Relaxed structures from a DFT study of these cases:
- a 2-atom W cluster on bare RuO2(110)
- a single W adatom on bare RuO2(110)
- a 3-atom W cluster on bare RuO2(110)

They can include metastable forms and reference structures, such as a clean host or a free molecule. Learned potentials proposed many of the starting structures, and made any amorphous part.

A slab (O72Ru36W3, net moment 4.3 μB), relaxed in PBEsol with the first 36 atoms held:
111
Lattice="11.253 0 0 -4.1649 10.4539 0 0 0 27.3" pbc="T T F"
O 0 0 2
O 8.684 1.742 2
O 6.114 3.484 2
O 3.544 5.227 2
O 0.975 6.969 2
O -1.595 8.711 2
O 2.367 0.725 3.229
Ru 4.342 0.871 3.229
Ru 9.968 0.871 3.229
O 6.316 1.017 3.229
O -0.202 2.467 3.229
Ru 1.772 2.613 3.229
Ru 7.399 2.613 3.229
O 3.747 2.759 3.229
O 8.481 4.21 3.229
Ru -0.797 4.356 3.229
Ru 4.829 4.356 3.229
O 1.177 4.502 3.229
O 5.912 5.952 3.229
Ru 2.259 6.098 3.229
Ru 7.886 6.098 3.229
O -1.393 6.244 3.229
O 3.342 7.694 3.229
Ru -0.31 7.84 3.229
Ru 5.316 7.84 3.229
O 7.291 7.986 3.229
O 0.772 9.437 3.229
Ru -2.88 9.582 3.229
Ru 2.747 9.582 3.229
O 4.721 9.728 3.229
O 0 0 4.457
O 8.684 1.742 4.457
O 6.114 3.484 4.457
O 3.544 5.227 4.457
O 0.975 6.969 4.457
O -1.595 8.711 4.457
O 4.354 0.854 5.109
O 1.774 2.609 5.111
O -0.81 4.362 5.113
O 7.873 6.099 5.118
O 5.316 7.837 5.121
O 2.753 9.574 5.118
Ru 11.236 0.006 6.35
Ru 3.075 1.732 6.317
O -0.605 1.885 6.348
Ru 0.482 3.486 6.311
Ru 9.161 5.223 6.338
Ru 6.595 6.969 6.349
Ru 4.029 8.7 6.343
O 5.109 10.31 6.345
Ru 1.468 10.45 6.332
O 1.966 0.135 6.387
O 6.712 1.609 6.38
Ru 8.68 1.738 6.38
O 4.146 3.347 6.361
Ru 6.108 3.486 6.396
O 8.074 3.62 6.391
O 1.564 5.096 6.354
Ru 3.544 5.227 6.356
O 5.51 5.365 6.368
O -1.007 6.825 6.367
Ru 0.956 6.975 6.377
O 2.93 7.113 6.37
O 7.685 8.57 6.383
Ru -1.601 8.705 6.41
O 0.366 8.854 6.367
O 1.802 2.638 7.495
O -0.805 4.349 7.537
O 4.39 0.867 7.559
O 7.864 6.081 7.573
O 5.297 7.829 7.591
O 2.755 9.583 7.566
O 8.671 1.702 8.318
O 3.544 5.301 8.269
O 0.936 7.025 8.317
O 7.013 10.403 8.258
O 6.048 3.542 8.376
O -1.574 8.626 8.366
O 1.175 4.503 9.322
O 2.375 0.678 9.417
O -0.227 2.431 9.354
Ru 1.8 2.582 9.442
Ru 7.411 2.582 9.415
Ru 2.285 6.184 9.404
Ru -3.062 9.531 9.419
Ru 4.395 0.853 9.48
O 3.738 2.715 9.512
Ru -0.862 4.336 9.535
Ru 4.708 4.35 9.529
Ru 7.832 6.064 9.458
Ru 5.276 7.803 9.49
Ru 2.735 9.583 9.457
Ru 9.938 0.768 9.58
O 6.33 1.022 9.56
O 8.444 4.179 9.628
O -1.469 6.207 9.65
O 3.336 7.736 9.618
Ru -0.333 7.798 9.623
O 7.209 7.919 9.602
O 0.793 9.402 9.608
O 5.854 5.913 9.661
O 4.696 9.688 9.694
O 3.088 4.897 11.017
O -1.677 8.888 10.987
O 0.747 6.519 11.056
W 2.189 0.253 11.35
W 0.127 2.184 11.265
W 1.223 4.728 11.262
O 3.866 0.892 11.501
O 0.907 0.876 12.549
O 0.522 3.615 12.605

A slab (O72Ru36W3, net moment 5.6 μB), relaxed in r2SCAN+rVV10 with the first 36 atoms held:
111
Lattice="11.253 0 0 -4.1649 10.4539 0 0 0 27.3" pbc="T T F"
O 0 0 2
O 8.684 1.742 2
O 6.114 3.484 2
O 3.544 5.227 2
O 0.975 6.969 2
O -1.595 8.711 2
O 2.367 0.725 3.229
Ru 4.342 0.871 3.229
Ru 9.968 0.871 3.229
O 6.316 1.017 3.229
O -0.202 2.467 3.229
Ru 1.772 2.613 3.229
Ru 7.399 2.613 3.229
O 3.747 2.759 3.229
O 8.481 4.21 3.229
Ru -0.797 4.356 3.229
Ru 4.829 4.356 3.229
O 1.177 4.502 3.229
O 5.912 5.952 3.229
Ru 2.259 6.098 3.229
Ru 7.886 6.098 3.229
O -1.393 6.244 3.229
O 3.342 7.694 3.229
Ru -0.31 7.84 3.229
Ru 5.316 7.84 3.229
O 7.291 7.986 3.229
O 0.772 9.437 3.229
Ru -2.88 9.582 3.229
Ru 2.747 9.582 3.229
O 4.721 9.728 3.229
O 0 0 4.457
O 8.684 1.742 4.457
O 6.114 3.484 4.457
O 3.544 5.227 4.457
O 0.975 6.969 4.457
O -1.595 8.711 4.457
O 4.354 0.856 5.103
O 1.775 2.609 5.106
O -0.807 4.364 5.109
O 7.877 6.095 5.11
O 5.316 7.837 5.112
O 2.756 9.579 5.108
Ru 3.069 1.736 6.326
Ru 0.483 3.486 6.329
Ru 4.027 8.699 6.342
Ru 1.467 10.45 6.344
Ru 11.233 0.009 6.363
O 1.971 0.142 6.397
O 6.705 1.601 6.401
Ru 8.684 1.734 6.403
O -0.599 1.893 6.359
O 4.143 3.339 6.374
Ru 6.106 3.489 6.413
O 8.081 3.624 6.414
O 1.56 5.09 6.375
Ru 3.547 5.228 6.379
Ru 9.167 5.217 6.354
O 5.519 5.376 6.379
O -1.01 6.816 6.373
Ru 0.957 6.974 6.389
Ru 6.6 6.971 6.353
O 2.931 7.12 6.383
O 7.681 8.565 6.396
Ru -1.602 8.706 6.424
O 0.374 8.863 6.373
O 5.103 10.301 6.355
O 1.805 2.634 7.523
O 4.384 0.859 7.588
O -0.807 4.35 7.571
O 7.868 6.085 7.604
O 5.296 7.83 7.617
O 2.758 9.582 7.598
O 3.543 5.308 8.295
O 0.93 7.029 8.342
O 7.021 10.416 8.276
O 8.689 1.682 8.355
O 6.052 3.559 8.403
O -1.581 8.625 8.375
O -0.217 2.426 9.386
Ru 7.418 2.586 9.424
O 1.171 4.498 9.362
Ru 2.26 6.182 9.438
O 2.377 0.665 9.451
Ru 4.395 0.864 9.488
Ru 1.797 2.579 9.463
O 3.74 2.722 9.52
Ru 7.835 6.075 9.474
Ru 5.266 7.8 9.491
Ru -3.079 9.552 9.454
Ru 2.745 9.572 9.468
O 6.332 1.024 9.587
Ru -0.857 4.335 9.58
Ru 4.689 4.359 9.577
Ru -0.353 7.817 9.642
Ru 9.968 0.758 9.656
O 8.445 4.184 9.666
O -1.475 6.222 9.688
O 3.326 7.716 9.694
O 7.205 7.934 9.65
O 0.801 9.403 9.661
O 5.848 5.919 9.786
O 4.708 9.681 9.818
O -1.719 8.952 11.029
O 3.052 4.902 11.053
O 0.727 6.539 11.122
W 0.085 2.213 11.306
W 1.186 4.754 11.307
W 2.173 0.314 11.398
O 3.852 0.921 11.542
O 0.926 0.942 12.612
O 0.492 3.664 12.655

A slab (O72Ru36W3, net moment 4.9 μB), relaxed in RPBE with the first 36 atoms held:
111
Lattice="11.253 0 0 -4.1649 10.4539 0 0 0 27.3" pbc="T T F"
O 0 0 2
O 8.684 1.742 2
O 6.114 3.484 2
O 3.544 5.227 2
O 0.975 6.969 2
O -1.595 8.711 2
O 2.367 0.725 3.229
Ru 4.342 0.871 3.229
Ru 9.968 0.871 3.229
O 6.316 1.017 3.229
O -0.202 2.467 3.229
Ru 1.772 2.613 3.229
Ru 7.399 2.613 3.229
O 3.747 2.759 3.229
O 8.481 4.21 3.229
Ru -0.797 4.356 3.229
Ru 4.829 4.356 3.229
O 1.177 4.502 3.229
O 5.912 5.952 3.229
Ru 2.259 6.098 3.229
Ru 7.886 6.098 3.229
O -1.393 6.244 3.229
O 3.342 7.694 3.229
Ru -0.31 7.84 3.229
Ru 5.316 7.84 3.229
O 7.291 7.986 3.229
O 0.772 9.437 3.229
Ru -2.88 9.582 3.229
Ru 2.747 9.582 3.229
O 4.721 9.728 3.229
O 0 0 4.457
O 8.684 1.742 4.457
O 6.114 3.484 4.457
O 3.544 5.227 4.457
O 0.975 6.969 4.457
O -1.595 8.711 4.457
O 4.35 0.86 5.162
O 1.773 2.6 5.162
O -0.81 4.353 5.158
O 7.868 6.083 5.163
O 5.309 7.829 5.164
O 2.746 9.578 5.165
Ru 5.628 -0.001 6.435
O 6.71 1.604 6.448
Ru 3.067 1.732 6.427
Ru 8.683 1.729 6.433
O -0.599 1.88 6.414
O 4.141 3.342 6.431
Ru 0.479 3.479 6.415
Ru 6.104 3.487 6.447
O 1.551 5.088 6.41
Ru 3.532 5.226 6.411
Ru 9.165 5.21 6.437
O 5.502 5.369 6.44
O -1.019 6.815 6.416
Ru 0.945 6.971 6.408
Ru 6.594 6.962 6.43
O 2.923 7.11 6.44
O 7.686 8.56 6.443
Ru 4.021 8.693 6.435
O 0.369 8.86 6.428
O 5.108 10.297 6.406
Ru 7.075 10.45 6.402
O 1.973 0.133 6.462
O 8.076 3.615 6.457
Ru -1.597 8.698 6.472
O 4.395 0.866 7.724
O 1.791 2.655 7.651
O -0.81 4.343 7.683
O 7.867 6.065 7.714
O 5.293 7.827 7.725
O 2.755 9.57 7.711
O 8.687 1.679 8.405
O 3.512 5.243 8.401
O 0.899 7.004 8.395
O 7.042 10.41 8.362
O 6.071 3.551 8.489
O -1.579 8.618 8.461
Ru 7.443 2.549 9.548
Ru 2.21 6.209 9.533
O -0.225 2.394 9.603
O 1.139 4.506 9.616
Ru 7.8 6.082 9.63
Ru 2.753 9.536 9.648
Ru -3.053 9.568 9.608
O 2.413 0.669 9.683
Ru 4.427 0.849 9.696
Ru 1.816 2.582 9.665
O 3.764 2.745 9.736
Ru 4.72 4.391 9.657
Ru 5.31 7.715 9.652
Ru 9.971 0.694 9.762
O 6.375 0.999 9.763
Ru -0.888 4.312 9.783
O -1.502 6.193 9.849
O 3.341 7.677 9.766
Ru -0.351 7.791 9.783
O 7.226 7.953 9.795
O 0.797 9.382 9.808
O 8.406 4.172 9.864
O 4.739 9.603 9.91
O 5.872 5.837 10.296
O -1.71 8.887 11.222
O 2.913 5.025 11.395
W 0.178 2.087 11.525
W 1.072 4.829 11.585
W 2.253 0.245 11.666
O 3.923 0.921 11.832
O 0.442 6.491 11.795
O 0.93 0.776 12.877
O 0.49 3.54 12.866
